Relaxed structures: amorphous Hf71Si16Zr13 oxide

A learned potential made each cell by melting and quenching, and DFT then relaxed it at 0 K.

A cell of the glass, with its volume free (Hf24O66Si5Zr4), relaxed in r2SCAN+rVV10:
99
Lattice="10.8675 0 0 0 10.8675 0 0 0 10.8675" pbc="T T T"
O 5.36 2.982 0.109
Hf 7.721 8.665 0.148
O 2.605 1.199 0.284
Hf 1.274 2.75 0.425
O 2.707 4.039 0.379
Hf 4.893 7.235 0.568
Hf 4.659 0.97 0.718
Hf 9.912 5.583 1.023
O 0.126 1.019 1.242
Hf 7.475 3.022 1.17
O 1.439 9.072 1.246
O 8.647 10.106 1.293
O 6.547 1.076 1.531
O 10.854 3.892 1.509
Hf 4.165 4.177 1.65
O 3.95 10.288 1.635
O 8.338 4.763 1.741
O 6.358 8.041 1.721
Zr 1.999 10.856 1.831
O 3.709 6.29 1.876
O 4.119 2.246 2.318
O 10.302 6.963 2.421
O 6.097 3.999 2.506
O 8.63 1.996 2.607
O 1.603 2.329 2.696
Hf 7.72 0.111 2.894
Hf 10.53 2.565 3.184
O 3.354 4.406 3.545
O 8.057 8.837 3.48
O 2.539 0.299 3.875
Hf 3.279 6.457 3.886
Hf 6.113 8.304 3.859
O 4.019 8.418 3.939
O 5.4 6.393 3.972
O 5.945 10.456 4.034
Hf 3.047 2.443 4.113
Zr 9.647 7.681 4.055
Hf 6.628 4.861 4.201
O 10.519 4.11 4.338
O 10.582 9.51 4.358
O 8.243 5.976 4.47
O 1.641 7.561 4.492
O 8.454 0.361 4.698
O 10.855 1.227 4.703
Zr 2.594 9.507 4.888
Si 9.952 10.819 5.1
O 4.862 1.858 5.168
Si 5.33 0.283 5.398
O 7.689 3.496 5.414
O 6.757 8.068 5.701
O 2.393 3.175 5.842
Hf 9.397 4.722 5.824
O 5.385 4.537 5.883
O 2.99 6.043 5.901
O 10.274 6.668 5.893
O 4.168 10.221 6.036
O 6.501 0.718 6.457
O 1.486 9.163 6.517
Hf 6.285 2.8 6.647
Hf 1.262 7.149 6.585
O 9.712 10.365 6.693
O 10.252 3.177 6.996
Hf 4.218 5.443 7.338
Si 6.65 7.989 7.298
O 1.565 1.047 7.525
Hf 1.309 2.954 7.466
O 8.622 4.993 7.713
O 5.355 7.047 7.693
Hf 8.02 0.132 7.846
O 6.283 9.509 7.792
O 0.565 5.484 7.875
O 8.049 7.64 8.002
Hf 0.588 10.328 8.035
O 7.612 2.143 8.057
O 5.389 3.868 8.316
O 2.697 6.824 8.284
O 0.199 7.995 8.374
O 2.729 4.358 8.501
O 9.777 0.904 8.708
Hf 9.572 6.561 8.688
O 2.456 9.644 8.844
Zr 9.247 3.257 8.935
Si 1.787 5.631 8.993
Hf 4.505 9.391 8.971
O 0.51 2.939 9.459
O 4.98 0.179 9.748
O 8.076 10.155 9.685
Si 5.825 4.103 9.87
O 9.814 4.975 9.957
O 0.193 9.975 10.007
O 7.399 4.068 10.089
O 6.016 8.292 10.059
Hf 1.537 8.402 10.241
O 1.244 6.297 10.377
O 5.142 5.437 10.55
O 3.557 8.247 10.485
O 9.079 7.295 10.633
Hf 9.656 0.357 10.731
O 8.869 2.211 10.761

A cell of the glass, with its volume free (Hf23O66Si5Zr5), relaxed in r2SCAN+rVV10:
99
Lattice="10.7915 0 0 0 10.7915 0 0 0 10.7915" pbc="T T T"
Hf 8.519 7.564 0.213
Si 8.142 0.029 0.306
O 4.857 5.242 0.395
O 6.344 7.473 0.45
O 8.941 3.923 0.893
O 0.848 8.84 0.95
O 4.11 1.327 1.108
O 0.175 0.472 1.337
O 1.886 5.657 1.269
Hf 9.972 2.207 1.426
Hf 4.87 3.224 1.379
O 6.824 2.776 1.639
O 3.602 9.404 1.613
Hf 2.469 7.813 1.713
O 8.402 0.375 1.895
O 0.703 3.32 1.893
O 7.874 6.18 2.041
Hf 5.564 6.599 2.104
O 9.125 8.412 2.178
Si 1.779 4.426 2.374
O 3.259 3.777 2.581
Zr 10.715 9.66 2.585
Hf 3.947 0.138 2.748
Hf 7.731 4.27 2.778
O 3.804 6.858 2.781
O 5.705 4.682 2.9
O 5.987 10.388 2.915
Zr 7.038 1.299 3.192
O 9.055 2.54 3.184
O 5.039 1.97 3.254
O 2.055 0.537 3.387
O 1.502 8.56 3.512
O 6.275 7.827 3.58
O 1.283 5.076 3.781
Hf 8.32 7.364 3.76
O 10.188 6.893 4.294
O 7.06 3.09 4.432
O 7.745 5.577 4.548
Hf 4.842 3.498 4.606
O 10.36 10.034 4.569
O 0.584 2.212 4.742
Si 1.903 1.325 4.799
Hf 6.127 9.512 4.759
O 4.304 10.474 4.79
O 7.616 0.244 4.899
Si 0.251 5.663 4.864
O 3.252 2.17 5.193
Hf 9.507 2.53 5.206
O 9.991 4.486 5.322
O 7.893 8.494 5.449
O 3.973 5.003 5.509
Hf 1.361 9.062 5.506
O 1.966 0.162 5.997
O 1.088 6.238 6.143
Hf 9.051 10.008 6.192
O 5.346 2.599 6.398
Zr 8.121 5.109 6.501
Hf 4.293 0.82 6.613
O 9.749 1.093 6.552
O 2.706 8.309 6.736
O 5.66 9.951 6.734
O 10.572 8.775 6.82
O 8.404 3.139 6.894
Hf 2.673 5.141 6.954
O 1.525 3.622 7.241
O 9.329 6.26 7.409
O 6.543 5.102 7.777
O 8.09 10.579 7.983
O 3.195 1.711 8.123
Zr 0.104 7.206 8.2
Hf 5.63 3.274 8.335
O 5.114 7.721 8.332
O 5.611 1.117 8.39
Hf 8.868 1.706 8.383
O 4.104 4.825 8.506
O 1.999 6.313 8.606
Hf 3.158 8.291 8.704
Hf 6.313 9.647 8.652
Hf 1.374 2.411 8.811
O 10.71 0.958 8.872
O 1.243 8.934 9.017
O 7.495 8.018 9.164
O 4.234 9.903 9.185
O 9.925 3.488 9.28
O 7.446 3.151 9.351
Zr 6.104 6.431 9.432
Hf 4.06 0.962 9.932
O 10.155 7.093 10.006
O 2.062 0.747 10.148
O 4.822 2.886 10.142
Si 8.616 4.1 10.079
O 7.982 5.604 10.07
O 2.005 3.616 10.192
Hf 2.959 5.337 10.26
Hf 0.501 10.29 10.271
O 8.855 1.375 10.507
O 6.663 10.542 10.532
O 3.233 7.377 10.567
O 9.171 9.613 10.645

A cell of the glass, with its volume free (Hf24O68Si6Zr4), relaxed in r2SCAN+rVV10:
102
Lattice="10.8836 0 0 0 10.8836 0 0 0 10.8836" pbc="T T T"
O 3.965 4.768 0.131
Hf 10.839 6.222 0.205
O 8.992 5.498 0.326
O 2.286 10.237 0.291
Hf 10.061 1.093 0.46
O 1.388 4.883 0.533
O 0.965 1.974 0.833
O 3.481 1.787 0.917
O 1.435 7.697 1.067
Hf 2.943 6.224 1.323
O 7.379 7.626 1.326
O 5.787 0.293 1.456
Hf 5.48 4.498 1.539
O 7.787 3.833 1.616
O 0.031 10.656 1.686
O 4.609 7.19 1.85
Hf 2.082 0.481 1.885
O 8.834 1.304 2.063
O 10.401 6.536 2.176
Hf 8.557 5.772 2.283
O 5.664 2.665 2.426
O 3.739 4.602 2.557
Si 5.347 1.084 2.781
O 6.56 5.582 2.882
Hf 6.062 7.655 3.044
Hf 0.845 8.008 3.059
O 3.834 0.668 3.232
O 2.244 9.495 3.179
Zr 7.789 2.655 3.344
O 2.135 6.456 3.261
O 9.976 8.985 3.36
Hf 9.876 0.135 3.519
O 0.965 0.899 3.815
O 8.823 4.423 3.85
O 8.208 7.051 3.993
O 6.37 1.094 4.093
O 5.465 9.278 4.085
O 0.745 4.053 4.255
Zr 2.584 4.686 4.254
O 9.283 1.959 4.577
Hf 3.667 9.969 4.621
O 8.241 10.234 4.579
O 5.478 6.592 4.743
O 6.562 3.571 4.906
Hf 7.251 5.433 5.056
O 0.44 7.864 5.172
Hf 9.144 8.498 5.204
O 3.416 2.876 5.253
Si 0.958 0.617 5.453
Hf 10.244 3.536 5.528
O 10.543 10.518 5.566
O 4.754 0.315 5.88
Hf 5.285 2.316 5.866
O 3.461 8.297 5.883
O 7.17 8.378 5.896
Zr 6.725 10.394 5.929
O 2.158 10.516 5.949
O 2.756 5.204 6.131
O 0.984 2.027 6.207
O 8.959 5.032 6.248
Hf 5.324 7.474 6.539
Hf 1.552 8.579 6.644
O 6.902 1.413 6.938
O 6.763 6.072 6.93
Hf 2.46 3.493 7.085
O 0.506 4.232 7.15
O 9.474 7.683 7.192
O 4.785 3.539 7.341
O 8.351 10.224 7.512
O 9.592 2.604 7.554
O 5.645 9.189 7.58
O 1.765 7.067 7.913
Hf 8.524 5.974 7.966
O 4.528 6.439 8.2
Hf 8.36 1.188 8.334
O 0.629 9.467 8.267
Si 10.652 3.495 8.534
Si 2.959 6.343 8.675
Hf 9.547 9.025 8.738
O 7.271 4.453 8.762
O 2.844 4.726 8.794
O 3.366 9.101 8.814
O 1.209 2.792 8.983
Si 4.942 9.39 9.039
Hf 5.095 4.429 9.146
O 10.038 4.993 9.057
O 5.215 0.028 9.408
O 4.018 2.606 9.484
O 8.009 7.526 9.471
O 9.537 10.827 9.761
O 7.41 1.678 10.007
O 9.766 2.728 10.014
Hf 1.764 8.786 10.02
O 10.673 7.914 10.051
O 2.817 6.96 10.182
O 5.665 8.431 10.169
Hf 8.043 3.768 10.453
Hf 5.297 1.431 10.707
Zr 2.405 3.168 10.658
O 5.997 3.398 10.745
O 6.268 5.839 10.722
Si 6.82 7.381 10.653

A cell of the glass, with its volume free (Hf24O66Si5Zr4), relaxed in r2SCAN+rVV10:
99
Lattice="10.7174 0 0 0 10.7174 0 0 0 10.7174" pbc="T T T"
O 1.705 0.42 0.03
O 10.091 2.117 0.207
O 3.402 4.685 0.22
O 0.735 5.426 0.152
O 6.716 0.729 0.417
O 9.695 7.805 0.358
O 5.369 8.271 0.492
Si 1.898 4.363 0.666
Hf 0.995 7.469 0.749
O 5.948 3.352 0.76
O 3.017 7.353 0.81
O 3.788 1.859 0.855
Hf 6.893 9.616 0.892
Si 2.723 0.686 1.247
Hf 10.441 0.449 1.301
O 9.049 4.827 1.35
O 8.751 9.962 1.671
Si 4.92 2.691 1.82
Hf 7.257 5.716 1.76
O 5.169 6.168 1.862
O 0.73 9.21 1.873
O 3.253 10.025 1.968
O 1.522 4.119 2.19
Hf 4.4 8.143 2.3
O 1.602 1.128 2.382
O 5.767 9.649 2.627
O 4.15 3.768 2.709
O 0.201 6.783 2.686
O 7.88 7.403 2.725
O 5.513 1.608 2.824
Hf 10.443 4.651 2.793
Hf 9.656 8.51 2.836
O 9.959 2.73 3.095
O 6.74 4.715 3.428
O 3.022 6.888 3.4
O 10.37 10.661 3.492
Hf 1.771 10.097 3.591
Hf 4.495 5.386 3.743
O 5.436 7.336 4.108
Hf 5.381 0.341 4.279
O 3.534 10.276 4.628
O 2.696 4.696 4.748
O 10.62 5.255 4.708
Hf 10.386 1.805 4.757
Hf 1.564 6.538 4.777
O 1.071 8.545 4.793
O 9.147 8.502 4.794
O 6.973 10.036 4.811
Hf 7.16 7.918 4.909
O 1.246 0.477 5.266
O 6.608 2.101 5.328
Zr 7.326 4.214 5.29
O 5.152 4.609 5.586
O 3.611 2.211 5.656
O 9.154 3.377 5.682
O 9.17 0.655 5.76
Si 2.642 3.501 5.83
O 7.565 6.168 5.843
O 1.078 3.034 5.901
Hf 10.396 9.669 6.107
O 3.262 6.919 6.169
O 5.122 0.442 6.561
Hf 7.443 0.084 6.694
Hf 2.832 0.3 6.688
Hf 10.471 4.456 6.803
O 1.111 5.918 6.794
Hf 5.422 2.437 6.888
O 6.68 8.772 6.855
Zr 4.52 5.842 7.223
O 3.22 4.058 7.319
O 6.788 4.052 7.326
O 0.031 8.161 7.358
O 2.994 9.268 7.454
O 0.771 0.035 7.574
O 8.914 9.785 7.604
Hf 1.964 7.637 7.803
O 7.156 1.529 8.016
O 2.586 1.662 8.292
O 10.629 2.973 8.34
O 5.792 7.039 8.443
Si 6.936 8.231 8.36
O 9.533 5.204 8.46
O 8.273 7.316 8.502
Zr 7.452 5.384 8.726
O 3.253 6.495 8.829
O 4.979 2.148 8.951
O 5.039 4.743 9.028
Hf 0.704 1.234 9.129
Hf 9.806 8.668 9.197
Hf 3.465 3.337 9.27
O 7.126 9.288 9.548
O 1.077 8.142 9.592
O 8.048 3.706 9.812
Hf 6.733 2.197 9.92
O 10.124 10.478 10.048
Hf 10.014 3.955 10.079
O 1.598 3.179 10.277
Zr 4.63 6.415 10.445
O 6.798 6.006 10.565

A cell of the glass, with its volume free (Hf23O66Si5Zr5), relaxed in r2SCAN+rVV10:
99
Lattice="10.9039 0 0 0 10.9039 0 0 0 10.9039" pbc="T T T"
Hf 9.067 10.531 0.046
O 7.954 3.182 0.196
O 2.414 5.046 0.173
O 8.057 6.104 0.29
O 1.424 2.692 0.916
O 2.499 8.581 0.965
O 9.323 8.708 0.966
Hf 4.449 4.693 1.155
O 5.145 10.159 1.227
Hf 0.703 4.64 1.322
Zr 4.457 8.084 1.306
O 0.276 6.891 1.387
O 4.003 2.871 1.538
O 9.102 0.941 1.594
O 0.601 10.294 1.551
Hf 0.117 1.493 1.841
Si 7.33 5.941 1.761
O 6.613 7.432 1.803
O 6.418 4.627 1.914
O 10.097 3.34 2
O 6.399 1.542 2.056
Hf 8.044 2.627 2.067
Si 6.008 0.035 2.376
O 3.784 6.142 2.403
Hf 0.972 8.49 2.492
O 7.355 10.077 2.587
Hf 8.269 8.404 2.722
O 8.367 6.055 3.017
O 1.486 5.051 3.118
O 4.49 8.558 3.197
Si 2.659 6.025 3.628
O 10.184 8.49 3.648
O 5.112 0.123 3.766
O 0.102 1.409 3.775
O 2.108 7.548 3.857
O 8.055 3.027 4.078
O 1.799 10.118 4.117
O 4.833 2.741 4.546
O 7.876 8.472 4.651
Zr 3.637 9.479 4.693
Hf 7.977 4.852 4.856
Si 5.223 1.245 5.016
O 3.32 5.458 4.968
O 6.171 5.912 4.986
Hf 0.561 0.373 5.318
Hf 9.748 8.141 5.619
O 6.675 1.139 5.73
Zr 4.778 4.374 5.742
O 4.022 0.438 5.842
O 5.226 8.711 5.942
O 8.732 6.382 5.957
Hf 6.787 7.518 6.02
O 9.454 3.956 6.064
O 6.785 3.916 6.33
O 0.076 9.543 6.318
Hf 8.194 2.269 6.395
O 9.875 1.119 6.592
O 2.834 8.874 6.567
O 1.544 1.365 6.681
O 0.252 7.032 6.673
O 8.37 8.74 7.036
O 4.431 2.703 7.093
Hf 10.539 5.163 7.32
Hf 3.319 1.176 7.694
O 4.475 5.075 7.711
Hf 1.259 8.497 7.728
O 6.105 7.26 7.918
Hf 4.5 8.616 7.872
O 1.465 5.023 8.094
O 7.659 2.6 8.336
O 6.485 10.004 8.342
Hf 0.126 1.342 8.402
Si 8.03 9.502 8.421
O 10.246 3.224 8.542
Zr 5.737 3.415 8.536
O 3.97 10.37 8.531
O 1.337 10.404 8.568
O 9.433 5.981 8.718
O 2.943 7.479 8.686
O 9.189 10.579 8.846
O 2.015 2.128 9.009
Hf 3.037 5.479 9.113
O 6.877 5.006 9.198
O 4.842 1.655 9.415
Hf 8.726 4.125 9.638
O 8.158 8.343 9.636
O 0.426 8.253 9.684
Hf 6.581 6.935 9.821
O 4.329 3.963 10.034
O 5.186 8.595 10.086
Hf 5.411 10.687 10.089
O 10.866 0.7 10.45
Hf 9.976 7.06 10.592
Zr 1.564 10.039 10.617
O 7.244 0.112 10.678
Hf 3.131 2.316 10.759
O 10.32 5.026 10.751
O 3.122 0.308 10.9
O 4.96 6.337 10.898

A cell of the glass, with its volume free (Hf24O68Si6Zr4), relaxed in r2SCAN+rVV10:
102
Lattice="10.7779 0 0 0 10.7779 0 0 0 10.7779" pbc="T T T"
O 8.756 0.589 0.127
Hf 4.917 3.266 0.061
Hf 7.651 6.322 0.245
O 3.988 10.205 0.221
O 10.3 9.346 0.273
Hf 0.274 0.684 0.358
Si 10.361 5.292 0.403
Si 3.489 0.932 0.466
O 7.634 8.39 0.471
Hf 8.225 2.766 0.57
O 5.634 6.729 0.689
Hf 5.558 8.832 0.654
O 6.656 4.31 0.834
O 10.296 2.447 1.075
O 2.055 1.149 1.215
Hf 2.303 5.107 1.329
O 2.117 9.29 1.438
O 4.502 1.583 1.584
Hf 8.594 9.792 1.561
O 6.657 10.332 1.808
O 4.109 4.059 1.941
O 10.478 5.3 2.016
Zr 0.696 8.287 2.333
O 1.651 3.547 2.38
Hf 5.732 5.347 2.383
O 7.541 6.308 2.395
O 10.484 10.611 2.388
O 8.166 2.75 2.534
O 2.103 6.781 2.468
O 4.709 8.766 2.499
O 9.414 8.241 2.648
Hf 3.27 2.373 3.05
Hf 10.388 3.454 3.028
O 4.505 6.263 3.647
Hf 5.651 10.258 3.634
O 6.135 4.135 3.879
Hf 8.173 7.258 4.028
Hf 3.386 7.97 4.01
O 1.464 8.957 4.042
O 4.565 1.135 4.239
O 1.819 1.561 4.223
O 9.795 1.793 4.209
O 7.35 9.149 4.208
Hf 0.296 0.293 4.321
O 8.918 4.48 4.273
Hf 7.617 2.855 4.494
O 3.439 3.581 4.628
O 0.592 4.103 4.723
O 7.003 0.868 4.869
O 4.434 9.341 4.94
O 6.699 6.535 5.204
O 9.77 6.877 5.177
Zr 4.709 5.006 5.36
O 9.914 9.81 5.388
O 3.189 6.757 5.671
Hf 1.809 2.988 5.919
O 5.833 3.142 6.036
Zr 9.929 4.927 6.004
Hf 8.026 10.217 5.963
Zr 4.977 1.193 6.339
O 8.531 2.939 6.386
O 0.594 1.198 6.487
Hf 10.562 8.236 6.641
O 2.838 4.555 6.769
O 0.779 6.389 6.797
O 8.315 8.373 6.777
O 3.117 1.691 6.881
O 6.173 10.189 6.886
Si 2.383 6.111 6.962
O 1.351 9.408 6.951
O 5.501 5.424 7.229
Hf 7.015 6.886 7.173
O 0.263 3.683 7.258
O 8.277 5.292 7.302
O 8.688 0.362 7.681
Hf 9.928 2.071 7.744
Hf 6.877 3.691 7.732
O 5.304 7.91 7.848
Hf 1.939 0.21 7.908
O 3.927 10.349 7.883
O 6.142 1.727 8.001
Si 5.261 9.486 8.068
O 2.986 6.595 8.34
O 10.198 8.236 8.585
O 8.395 2.654 9.06
Hf 7.333 0.715 9.244
O 0.389 1.266 9.162
O 5.616 4.154 9.224
O 6.892 6.5 9.234
Hf 4.676 6.189 9.274
O 6.112 9.832 9.458
O 1.831 10.134 9.783
O 3.618 1.928 9.984
Si 10.684 8.091 10.072
O 3.933 8.014 10.299
O 1.427 7.719 10.468
O 0.988 4.898 10.582
O 3.666 5.013 10.569
O 6.506 1.875 10.684
O 8.957 4.626 10.735
Si 2.625 8.974 10.68
O 9.831 6.833 10.762
